Relaxed surfaces of Pd2Cu10AgAu11 (P4/mmm)

Miller indices refer to the conventional cell with roughly a = 5.7 Å, c = 21.6 Å. A slab's termination, or an adsorbate's site, needn't be the most stable one. Unless it was free, the lattice is the bulk crystal's, which may come from another functional.

A (001) slab (2 Ag, 22 Au, 20 Cu and 4 Pd atoms), relaxed in RPBE with the first 24 atoms held:
48
Lattice="5.8686 0 0 0 5.8686 0 0 0 34.2303" pbc="T T F"
Au 1.468 1.468 5.969
Au 4.401 1.468 5.969
Au 1.468 4.401 5.969
Au 4.401 4.401 5.969
Cu 0 0 7.716
Cu 2.934 0 7.718
Cu 0 2.934 7.718
Cu 2.934 2.934 7.72
Au 1.466 1.466 9.538
Au 4.403 1.466 9.538
Au 1.466 4.403 9.538
Au 4.403 4.403 9.538
Cu 0 0 11.345
Cu 2.934 0 11.345
Cu 0 2.934 11.345
Cu 2.934 2.934 11.345
Au 1.466 1.466 13.152
Au 4.403 1.466 13.152
Au 1.466 4.403 13.152
Au 4.403 4.403 13.152
Cu 2.934 2.934 14.948
Cu 0 0 14.97
Cu 2.934 0 14.959
Cu 0 2.934 14.959
Au 1.469 1.469 16.738
Au 4.399 1.469 16.738
Au 1.469 4.399 16.738
Au 4.399 4.399 16.738
Ag 0 0 18.874
Au 2.934 0 18.924
Au 0 2.934 18.924
Au 2.934 2.934 18.915
Cu 1.47 1.47 20.68
Cu 4.398 1.47 20.68
Cu 1.47 4.398 20.68
Cu 4.398 4.398 20.68
Pd 0 0 22.308
Pd 2.934 0 22.317
Pd 0 2.934 22.317
Pd 2.934 2.934 22.335
Cu 1.452 1.452 23.996
Cu 4.416 1.452 23.996
Cu 1.452 4.416 23.996
Cu 4.416 4.416 23.996
Au 2.934 0 25.706
Au 0 2.934 25.706
Au 2.934 2.934 25.718
Ag 0 0 25.858

A (001) slab with O added as an adsorbate (4 Ag, 44 Au, 40 Cu, 1 O and 8 Pd atoms), relaxed in RPBE with the first 48 atoms held:
97
Lattice="5.8686 5.8686 0 -5.8686 5.8686 0 0 0 34.2303" pbc="T T F"
Au -1.468 1.468 5.969
Au 1.468 1.468 5.969
Au -4.401 4.401 5.969
Au -1.468 4.401 5.969
Au 1.468 4.401 5.969
Au 4.401 4.401 5.969
Au -1.468 7.336 5.969
Au 1.468 7.336 5.969
Cu 0 0 7.716
Cu -2.934 2.934 7.72
Cu 0 2.934 7.718
Cu 2.934 2.934 7.72
Cu -2.934 5.869 7.718
Cu 0 5.869 7.716
Cu 2.934 5.869 7.718
Cu 0 8.803 7.718
Au -1.466 1.466 9.538
Au 1.466 1.466 9.538
Au -4.403 4.403 9.538
Au -1.466 4.403 9.538
Au 1.466 4.403 9.538
Au 4.403 4.403 9.538
Au -1.466 7.334 9.538
Au 1.466 7.334 9.538
Cu 0 0 11.345
Cu -2.934 2.934 11.345
Cu 0 2.934 11.345
Cu 2.934 2.934 11.345
Cu -2.934 5.869 11.345
Cu 0 5.869 11.345
Cu 2.934 5.869 11.345
Cu 0 8.803 11.345
Au -1.466 1.466 13.152
Au 1.466 1.466 13.152
Au -4.403 4.403 13.152
Au -1.466 4.403 13.152
Au 1.466 4.403 13.152
Au 4.403 4.403 13.152
Au -1.466 7.334 13.152
Au 1.466 7.334 13.152
Cu -2.934 2.934 14.948
Cu 2.934 2.934 14.948
Cu 0 0 14.97
Cu 0 2.934 14.959
Cu -2.934 5.869 14.959
Cu 0 5.869 14.97
Cu 2.934 5.869 14.959
Cu 0 8.803 14.959
Au -1.462 1.478 16.741
Au 1.462 1.479 16.74
Au -1.462 4.39 16.741
Au 1.462 4.39 16.74
Au -1.462 7.347 16.741
Au 1.461 7.348 16.74
Au -1.462 10.259 16.741
Au 1.461 10.258 16.74
Ag 0 0.002 18.872
Au 2.935 2.934 18.941
Au -2.938 5.869 18.851
Ag 0 5.867 18.872
Au 2.931 5.868 18.851
Au 2.932 8.803 18.938
Au -0.003 2.934 19.028
Au -0.001 8.803 19.025
Cu -4.348 4.477 20.697
Cu -1.529 4.473 20.691
Cu 1.523 4.47 20.69
Cu 4.348 4.479 20.689
Cu -4.346 7.268 20.69
Cu -1.521 7.258 20.689
Cu 1.521 7.261 20.697
Cu 4.339 7.264 20.691
Pd 0.002 2.934 22.185
Pd -0.004 8.803 22.183
Pd -2.93 8.803 22.306
Pd 2.929 8.803 22.305
Pd -0.009 5.862 22.352
Pd 5.86 5.875 22.352
Pd -2.93 5.877 22.461
Pd 2.939 5.86 22.461
Cu -1.379 1.581 23.999
Cu 1.403 1.581 24.009
Cu -1.379 4.288 23.999
Cu 1.403 4.288 24.009
Cu -1.412 7.449 24.01
Cu 1.387 7.4 23.973
Cu -1.412 10.157 24.01
Cu 1.387 10.206 23.973
Au -2.924 5.843 25.527
Au 2.944 5.894 25.527
Au 2.903 8.803 25.719
Ag -0.001 5.884 25.8
Au 0.046 8.803 25.818
Ag -0.001 11.722 25.8
Au -2.796 8.803 25.908
Au -0.134 2.934 25.956
O 1.47 2.934 27.219

A (001) slab with O added as an adsorbate (4 Ag, 44 Au, 40 Cu, 1 O and 8 Pd atoms), relaxed in RPBE with the first 48 atoms held:
97
Lattice="5.8686 5.8686 0 -5.8686 5.8686 0 0 0 34.2303" pbc="T T F"
Ag 0 0 5.875
Ag 0 5.869 5.875
Au -2.934 2.934 6.01
Au 0 2.934 6.023
Au 2.934 2.934 6.01
Au -2.934 5.869 6.023
Au 2.934 5.869 6.023
Au 0 8.803 6.023
Cu -1.454 1.454 7.733
Cu 1.454 1.454 7.733
Cu -4.415 4.415 7.733
Cu -1.454 4.415 7.733
Cu 1.454 4.415 7.733
Cu 4.415 4.415 7.733
Cu -1.454 7.322 7.733
Cu 1.454 7.322 7.733
Pd 0 0 9.418
Pd -2.934 2.934 9.398
Pd 0 2.934 9.413
Pd 2.934 2.934 9.398
Pd -2.934 5.869 9.413
Pd 0 5.869 9.418
Pd 2.934 5.869 9.413
Pd 0 8.803 9.413
Cu -1.467 1.467 11.049
Cu 1.467 1.467 11.049
Cu -4.402 4.402 11.049
Cu -1.467 4.402 11.049
Cu 1.467 4.402 11.049
Cu 4.402 4.402 11.049
Cu -1.467 7.335 11.049
Cu 1.467 7.335 11.049
Au -2.934 2.934 12.8
Au 0 2.934 12.799
Au 2.934 2.934 12.8
Au -2.934 5.869 12.799
Au 2.934 5.869 12.799
Au 0 8.803 12.799
Ag 0 0 12.856
Ag 0 5.869 12.856
Au -1.47 1.47 14.99
Au 1.47 1.47 14.99
Au -4.399 4.399 14.99
Au -1.47 4.399 14.99
Au 1.47 4.399 14.99
Au 4.399 4.399 14.99
Au -1.47 7.338 14.99
Au 1.47 7.338 14.99
Cu 0 0.011 16.769
Cu 0 2.924 16.777
Cu -2.933 5.877 16.776
Cu 0 5.877 16.765
Cu 2.933 5.877 16.776
Cu -2.933 8.794 16.789
Cu 0 8.796 16.773
Cu 2.933 8.794 16.789
Au -4.403 4.404 18.569
Au -1.466 4.403 18.569
Au 1.466 4.403 18.569
Au 4.403 4.404 18.569
Au -4.399 7.335 18.605
Au -1.46 7.335 18.609
Au 1.46 7.335 18.609
Au 4.399 7.335 18.605
Cu -2.936 2.962 20.391
Cu 0 2.962 20.39
Cu 2.936 2.962 20.391
Cu -2.932 5.844 20.392
Cu 0 5.827 20.399
Cu 2.932 5.844 20.392
Cu 0 8.846 20.397
Cu 0 11.713 20.392
Au -1.462 1.469 22.161
Au 1.462 1.469 22.161
Au -4.394 4.413 22.235
Au -1.474 4.393 22.237
Au 1.474 4.393 22.237
Au 4.394 4.413 22.235
Au -1.465 7.338 22.15
Au 1.465 7.338 22.15
Cu 0 0.084 24.045
Cu 0 2.852 24.047
Cu 0 5.896 23.978
Cu -2.964 5.955 24.023
Cu 2.964 5.955 24.023
Cu -2.964 8.721 24.024
Cu 2.964 8.721 24.024
Cu 0 8.782 23.977
Au -1.472 4.434 25.683
Au 1.472 4.434 25.683
Au -1.472 10.243 25.683
Au 1.472 10.243 25.683
Au -1.433 7.339 25.767
Au 1.433 7.339 25.767
Au -4.261 7.34 25.961
Au 4.261 7.34 25.961
O 0 1.448 27.234

A (001) slab with O added as an adsorbate (4 Ag, 44 Au, 40 Cu, 1 O and 8 Pd atoms), relaxed in RPBE with the first 48 atoms held:
97
Lattice="5.8686 5.8686 0 -5.8686 5.8686 0 0 0 34.2303" pbc="T T F"
Au -1.468 1.468 5.969
Au 1.468 1.468 5.969
Au -4.401 4.401 5.969
Au -1.468 4.401 5.969
Au 1.468 4.401 5.969
Au 4.401 4.401 5.969
Au -1.468 7.336 5.969
Au 1.468 7.336 5.969
Cu 0 0 7.716
Cu -2.934 2.934 7.72
Cu 0 2.934 7.718
Cu 2.934 2.934 7.72
Cu -2.934 5.869 7.718
Cu 0 5.869 7.716
Cu 2.934 5.869 7.718
Cu 0 8.803 7.718
Au -1.466 1.466 9.538
Au 1.466 1.466 9.538
Au -4.403 4.403 9.538
Au -1.466 4.403 9.538
Au 1.466 4.403 9.538
Au 4.403 4.403 9.538
Au -1.466 7.334 9.538
Au 1.466 7.334 9.538
Cu 0 0 11.345
Cu -2.934 2.934 11.345
Cu 0 2.934 11.345
Cu 2.934 2.934 11.345
Cu -2.934 5.869 11.345
Cu 0 5.869 11.345
Cu 2.934 5.869 11.345
Cu 0 8.803 11.345
Au -1.466 1.466 13.152
Au 1.466 1.466 13.152
Au -4.403 4.403 13.152
Au -1.466 4.403 13.152
Au 1.466 4.403 13.152
Au 4.403 4.403 13.152
Au -1.466 7.334 13.152
Au 1.466 7.334 13.152
Cu -2.934 2.934 14.948
Cu 2.934 2.934 14.948
Cu 0 0 14.97
Cu 0 2.934 14.959
Cu -2.934 5.869 14.959
Cu 0 5.869 14.97
Cu 2.934 5.869 14.959
Cu 0 8.803 14.959
Au -4.4 4.407 16.742
Au -1.461 4.409 16.739
Au 1.469 4.409 16.742
Au 4.407 4.409 16.74
Au -4.4 7.328 16.735
Au -1.461 7.329 16.742
Au 1.469 7.329 16.737
Au 4.406 7.329 16.742
Au -2.923 2.934 18.859
Au 0.015 2.931 18.911
Ag -5.855 5.87 18.945
Ag 0.011 5.869 18.939
Au -2.925 8.801 18.861
Au 0.012 8.802 18.909
Au -2.927 5.871 18.966
Au 2.945 5.869 18.963
Cu -1.483 1.54 20.69
Cu 1.517 1.541 20.7
Cu -1.482 4.331 20.679
Cu 1.511 4.332 20.69
Cu -1.483 7.405 20.69
Cu 1.51 7.404 20.699
Cu -1.484 10.199 20.683
Cu 1.514 10.199 20.691
Pd -5.861 5.861 22.216
Pd 0.01 5.863 22.229
Pd -2.902 5.862 22.28
Pd 2.955 5.865 22.279
Pd -2.911 2.94 22.431
Pd 0.012 2.949 22.369
Pd -2.911 8.812 22.439
Pd 0.01 8.806 22.366
Cu -4.424 7.25 23.949
Cu -4.427 4.502 23.985
Cu 1.444 4.483 24.008
Cu 4.461 4.489 24.028
Cu 1.437 7.247 23.98
Cu -1.419 7.253 24.01
Cu 4.476 7.252 23.987
Cu -1.405 4.486 24.051
Au -2.926 2.928 25.626
Au -0.01 2.946 25.686
Au 2.948 5.914 25.732
Au 0.054 8.803 25.653
Au -2.835 8.892 25.696
Au -2.913 5.833 25.763
Ag 0.027 5.883 25.941
Ag -0.014 11.71 25.979
O -4.264 7.454 26.719

A (001) slab with O2H added as an adsorbate (4 Ag, 44 Au, 40 Cu, 1 H, 2 O and 8 Pd atoms), relaxed in RPBE with the first 48 atoms held:
99
Lattice="5.8686 5.8686 0 -5.8686 5.8686 0 0 0 34.2303" pbc="T T F"
Au -1.468 1.468 5.969
Au 1.468 1.468 5.969
Au -4.401 4.401 5.969
Au -1.468 4.401 5.969
Au 1.468 4.401 5.969
Au 4.401 4.401 5.969
Au -1.468 7.336 5.969
Au 1.468 7.336 5.969
Cu 0 0 7.716
Cu -2.934 2.934 7.72
Cu 0 2.934 7.718
Cu 2.934 2.934 7.72
Cu -2.934 5.869 7.718
Cu 0 5.869 7.716
Cu 2.934 5.869 7.718
Cu 0 8.803 7.718
Au -1.466 1.466 9.538
Au 1.466 1.466 9.538
Au -4.403 4.403 9.538
Au -1.466 4.403 9.538
Au 1.466 4.403 9.538
Au 4.403 4.403 9.538
Au -1.466 7.334 9.538
Au 1.466 7.334 9.538
Cu 0 0 11.345
Cu -2.934 2.934 11.345
Cu 0 2.934 11.345
Cu 2.934 2.934 11.345
Cu -2.934 5.869 11.345
Cu 0 5.869 11.345
Cu 2.934 5.869 11.345
Cu 0 8.803 11.345
Au -1.466 1.466 13.152
Au 1.466 1.466 13.152
Au -4.403 4.403 13.152
Au -1.466 4.403 13.152
Au 1.466 4.403 13.152
Au 4.403 4.403 13.152
Au -1.466 7.334 13.152
Au 1.466 7.334 13.152
Cu -2.934 2.934 14.948
Cu 2.934 2.934 14.948
Cu 0 0 14.97
Cu 0 2.934 14.959
Cu -2.934 5.869 14.959
Cu 0 5.869 14.97
Cu 2.934 5.869 14.959
Cu 0 8.803 14.959
Au -1.455 1.469 16.743
Au 1.455 1.469 16.742
Au -1.457 4.401 16.742
Au 1.456 4.401 16.743
Au -1.456 7.336 16.74
Au 1.456 7.336 16.74
Au -1.457 10.269 16.742
Au 1.457 10.269 16.742
Au -2.934 5.869 18.879
Ag -0.001 5.868 18.95
Au 2.933 5.87 18.879
Au -2.933 8.802 18.858
Au 2.932 8.802 18.858
Ag 0 0 18.952
Au 0 2.934 19.01
Au -0.001 8.804 19.003
Cu -4.302 4.393 20.697
Cu -1.569 4.389 20.693
Cu 1.569 4.39 20.695
Cu 4.302 4.394 20.696
Cu -4.299 7.345 20.694
Cu -1.567 7.346 20.699
Cu 1.565 7.345 20.699
Cu 4.3 7.345 20.694
Pd 0.001 0.007 22.218
Pd 0 2.927 22.229
Pd -0.002 5.862 22.212
Pd -0.001 8.808 22.229
Pd -2.931 5.861 22.428
Pd 2.933 5.863 22.429
Pd -2.934 2.937 22.454
Pd 2.934 2.939 22.454
Cu -1.328 1.455 24.021
Cu 1.333 1.453 24.017
Cu -1.317 4.389 24.021
Cu 1.317 4.393 24.015
Cu -1.343 7.313 23.986
Cu 1.339 7.314 23.985
Cu -1.326 10.318 24.012
Cu 1.327 10.315 24.01
Au -2.911 5.864 25.588
Au 2.909 5.868 25.586
Au -2.9 8.808 25.598
Au 2.897 8.807 25.604
Au -0.002 8.785 25.789
Au -0.008 3.001 25.883
Ag -0.002 5.898 25.956
Ag -0.007 11.656 26.04
O 0.261 1.575 27.645
O -0.852 1.579 28.603
H -0.504 2.211 29.261

A (001) slab with O2H added as an adsorbate (4 Ag, 44 Au, 40 Cu, 1 H, 2 O and 8 Pd atoms), relaxed in RPBE with the first 48 atoms held:
99
Lattice="5.8686 5.8686 0 -5.8686 5.8686 0 0 0 34.2303" pbc="T T F"
Au -1.468 1.468 5.969
Au 1.468 1.468 5.969
Au -4.401 4.401 5.969
Au -1.468 4.401 5.969
Au 1.468 4.401 5.969
Au 4.401 4.401 5.969
Au -1.468 7.336 5.969
Au 1.468 7.336 5.969
Cu 0 0 7.716
Cu -2.934 2.934 7.72
Cu 0 2.934 7.718
Cu 2.934 2.934 7.72
Cu -2.934 5.869 7.718
Cu 0 5.869 7.716
Cu 2.934 5.869 7.718
Cu 0 8.803 7.718
Au -1.466 1.466 9.538
Au 1.466 1.466 9.538
Au -4.403 4.403 9.538
Au -1.466 4.403 9.538
Au 1.466 4.403 9.538
Au 4.403 4.403 9.538
Au -1.466 7.334 9.538
Au 1.466 7.334 9.538
Cu 0 0 11.345
Cu -2.934 2.934 11.345
Cu 0 2.934 11.345
Cu 2.934 2.934 11.345
Cu -2.934 5.869 11.345
Cu 0 5.869 11.345
Cu 2.934 5.869 11.345
Cu 0 8.803 11.345
Au -1.466 1.466 13.152
Au 1.466 1.466 13.152
Au -4.403 4.403 13.152
Au -1.466 4.403 13.152
Au 1.466 4.403 13.152
Au 4.403 4.403 13.152
Au -1.466 7.334 13.152
Au 1.466 7.334 13.152
Cu -2.934 2.934 14.948
Cu 2.934 2.934 14.948
Cu 0 0 14.97
Cu 0 2.934 14.959
Cu -2.934 5.869 14.959
Cu 0 5.869 14.97
Cu 2.934 5.869 14.959
Cu 0 8.803 14.959
Au -1.46 1.477 16.742
Au 1.46 1.478 16.741
Au -1.459 4.391 16.743
Au 1.461 4.391 16.74
Au -1.46 7.346 16.741
Au 1.461 7.348 16.744
Au -1.46 10.26 16.743
Au 1.461 10.258 16.742
Au -2.933 5.87 18.849
Au 2.935 5.869 18.85
Au -2.931 2.935 18.934
Au 2.934 2.935 18.927
Ag -5.867 5.868 18.884
Ag 0.002 5.871 18.883
Au 0.002 2.935 19.034
Au 0.001 8.804 19.039
Cu -4.329 4.47 20.694
Cu -1.531 4.473 20.698
Cu 1.537 4.476 20.7
Cu 4.332 4.467 20.698
Cu -4.331 7.264 20.699
Cu -1.535 7.272 20.695
Cu 1.539 7.27 20.695
Cu 4.336 7.267 20.697
Pd 0.002 2.936 22.178
Pd 0.01 8.804 22.185
Pd -2.935 2.937 22.338
Pd 2.933 2.934 22.332
Pd -0.002 5.877 22.343
Pd -0.002 11.732 22.339
Pd -2.925 5.868 22.475
Pd 2.942 5.873 22.478
Cu 1.376 1.531 23.985
Cu -1.39 1.566 24.009
Cu -1.389 4.308 24.013
Cu 1.373 4.338 23.987
Cu -1.357 7.439 24.016
Cu 1.386 7.447 24.03
Cu -1.359 10.165 24.008
Cu 1.388 10.168 24.026
Au 2.945 5.848 25.535
Au -2.929 5.886 25.544
Au 2.898 2.932 25.721
Ag -0.002 0.019 25.826
Au -2.816 2.931 25.814
Ag -0.002 5.851 25.84
Au 0.052 2.932 25.857
Au -0.116 8.812 25.942
O 1.453 8.944 27.567
O 1.457 7.742 28.43
H 1.058 8.124 29.235

A (001) slab with O2H added as an adsorbate (4 Ag, 44 Au, 40 Cu, 1 H, 2 O and 8 Pd atoms), relaxed in RPBE with the first 48 atoms held:
99
Lattice="5.8686 5.8686 0 -5.8686 5.8686 0 0 0 34.2303" pbc="T T F"
Ag 0 0 5.875
Ag 0 5.869 5.875
Au -2.934 2.934 6.01
Au 0 2.934 6.023
Au 2.934 2.934 6.01
Au -2.934 5.869 6.023
Au 2.934 5.869 6.023
Au 0 8.803 6.023
Cu -1.454 1.454 7.733
Cu 1.454 1.454 7.733
Cu -4.415 4.415 7.733
Cu -1.454 4.415 7.733
Cu 1.454 4.415 7.733
Cu 4.415 4.415 7.733
Cu -1.454 7.322 7.733
Cu 1.454 7.322 7.733
Pd 0 0 9.418
Pd -2.934 2.934 9.398
Pd 0 2.934 9.413
Pd 2.934 2.934 9.398
Pd -2.934 5.869 9.413
Pd 0 5.869 9.418
Pd 2.934 5.869 9.413
Pd 0 8.803 9.413
Cu -1.467 1.467 11.049
Cu 1.467 1.467 11.049
Cu -4.402 4.402 11.049
Cu -1.467 4.402 11.049
Cu 1.467 4.402 11.049
Cu 4.402 4.402 11.049
Cu -1.467 7.335 11.049
Cu 1.467 7.335 11.049
Au -2.934 2.934 12.8
Au 0 2.934 12.799
Au 2.934 2.934 12.8
Au -2.934 5.869 12.799
Au 2.934 5.869 12.799
Au 0 8.803 12.799
Ag 0 0 12.856
Ag 0 5.869 12.856
Au -1.47 1.47 14.99
Au 1.47 1.47 14.99
Au -4.399 4.399 14.99
Au -1.47 4.399 14.99
Au 1.47 4.399 14.99
Au 4.399 4.399 14.99
Au -1.47 7.338 14.99
Au 1.47 7.338 14.99
Cu 0.001 0.012 16.766
Cu 0.001 2.922 16.773
Cu -2.935 5.884 16.774
Cu 0.001 5.881 16.767
Cu 2.935 5.883 16.773
Cu -2.934 8.789 16.787
Cu 0.001 8.793 16.775
Cu 2.934 8.789 16.786
Au -1.463 1.468 18.612
Au 1.464 1.468 18.614
Au -4.4 4.406 18.564
Au -1.467 4.404 18.561
Au 1.469 4.403 18.562
Au 4.401 4.405 18.562
Au -1.463 7.336 18.606
Au 1.465 7.336 18.606
Cu -2.933 2.968 20.387
Cu 0.001 2.98 20.392
Cu 2.937 2.968 20.388
Cu -2.929 5.84 20.388
Cu 0.002 5.826 20.389
Cu 2.932 5.84 20.387
Cu 0.001 8.85 20.387
Cu 0.001 11.698 20.393
Au -1.468 1.47 22.147
Au 1.471 1.47 22.147
Au -1.453 7.341 22.147
Au 1.457 7.341 22.146
Au -4.391 4.404 22.233
Au -1.471 4.408 22.236
Au 1.475 4.407 22.237
Au 4.395 4.404 22.233
Cu 0.003 0.035 23.976
Cu 0.003 2.903 23.978
Cu -2.894 5.958 24.016
Cu 0.003 5.965 24.047
Cu 2.897 5.958 24.017
Cu -2.897 8.723 24.015
Cu 0.001 8.725 24.041
Cu 2.902 8.723 24.013
Au -4.392 4.43 25.682
Au -1.47 4.379 25.683
Au 1.474 4.38 25.686
Au 4.396 4.431 25.684
Au -1.421 1.469 25.775
Au 1.425 1.468 25.779
Au -1.582 7.336 25.894
Au 1.585 7.34 25.899
O 0.008 7.566 27.561
O -0.011 6.452 28.531
H 0.365 6.915 29.305

A (001) slab with O2H added as an adsorbate (4 Ag, 44 Au, 40 Cu, 1 H, 2 O and 8 Pd atoms), relaxed in RPBE with the first 48 atoms held:
99
Lattice="5.8686 5.8686 0 -5.8686 5.8686 0 0 0 34.2303" pbc="T T F"
Ag 0 0 5.875
Ag 0 5.869 5.875
Au -2.934 2.934 6.01
Au 0 2.934 6.023
Au 2.934 2.934 6.01
Au -2.934 5.869 6.023
Au 2.934 5.869 6.023
Au 0 8.803 6.023
Cu -1.454 1.454 7.733
Cu 1.454 1.454 7.733
Cu -4.415 4.415 7.733
Cu -1.454 4.415 7.733
Cu 1.454 4.415 7.733
Cu 4.415 4.415 7.733
Cu -1.454 7.322 7.733
Cu 1.454 7.322 7.733
Pd 0 0 9.418
Pd -2.934 2.934 9.398
Pd 0 2.934 9.413
Pd 2.934 2.934 9.398
Pd -2.934 5.869 9.413
Pd 0 5.869 9.418
Pd 2.934 5.869 9.413
Pd 0 8.803 9.413
Cu -1.467 1.467 11.049
Cu 1.467 1.467 11.049
Cu -4.402 4.402 11.049
Cu -1.467 4.402 11.049
Cu 1.467 4.402 11.049
Cu 4.402 4.402 11.049
Cu -1.467 7.335 11.049
Cu 1.467 7.335 11.049
Au -2.934 2.934 12.8
Au 0 2.934 12.799
Au 2.934 2.934 12.8
Au -2.934 5.869 12.799
Au 2.934 5.869 12.799
Au 0 8.803 12.799
Ag 0 0 12.856
Ag 0 5.869 12.856
Au -1.47 1.47 14.99
Au 1.47 1.47 14.99
Au -4.399 4.399 14.99
Au -1.47 4.399 14.99
Au 1.47 4.399 14.99
Au 4.399 4.399 14.99
Au -1.47 7.338 14.99
Au 1.47 7.338 14.99
Cu 0.011 2.933 16.775
Cu 2.925 2.934 16.789
Cu -5.855 5.868 16.766
Cu -2.947 5.869 16.774
Cu 0.014 5.87 16.766
Cu 2.922 5.869 16.774
Cu 0.011 8.802 16.774
Cu 2.923 8.802 16.787
Au 1.467 1.467 18.605
Au -1.465 4.404 18.563
Au 1.467 4.401 18.605
Au 4.405 4.404 18.565
Au -1.464 7.332 18.567
Au 1.467 7.336 18.613
Au 4.403 7.332 18.565
Au 1.467 10.268 18.611
Cu -2.892 2.935 20.393
Cu -0.041 2.934 20.389
Cu -2.904 5.867 20.389
Cu -0.027 5.863 20.391
Cu 2.965 5.866 20.39
Cu 5.842 5.87 20.39
Cu -2.891 8.803 20.388
Cu -0.038 8.803 20.393
Au 1.471 1.478 22.15
Au 1.469 7.333 22.15
Au -4.4 4.402 22.152
Au -1.462 4.405 22.237
Au 1.471 4.388 22.151
Au 4.403 4.409 22.234
Au -1.466 7.326 22.232
Au 4.406 7.329 22.237
Cu 2.857 2.933 24.043
Cu 0.086 5.83 24.019
Cu 2.854 5.834 24.017
Cu -5.783 5.907 24.019
Cu -3.015 5.903 24.016
Cu 0.03 8.8 23.979
Cu 2.903 8.8 23.98
Cu 0.095 2.932 24.051
Au -1.491 4.404 25.686
Au -1.441 7.328 25.687
Au 4.378 7.331 25.69
Au -1.441 10.276 25.686
Au 1.466 7.38 25.781
Au 1.466 10.224 25.777
Au 1.464 4.518 25.897
Au -4.401 7.217 25.901
O 1.721 2.929 27.558
O 0.631 2.943 28.553
H 1.138 2.674 29.343
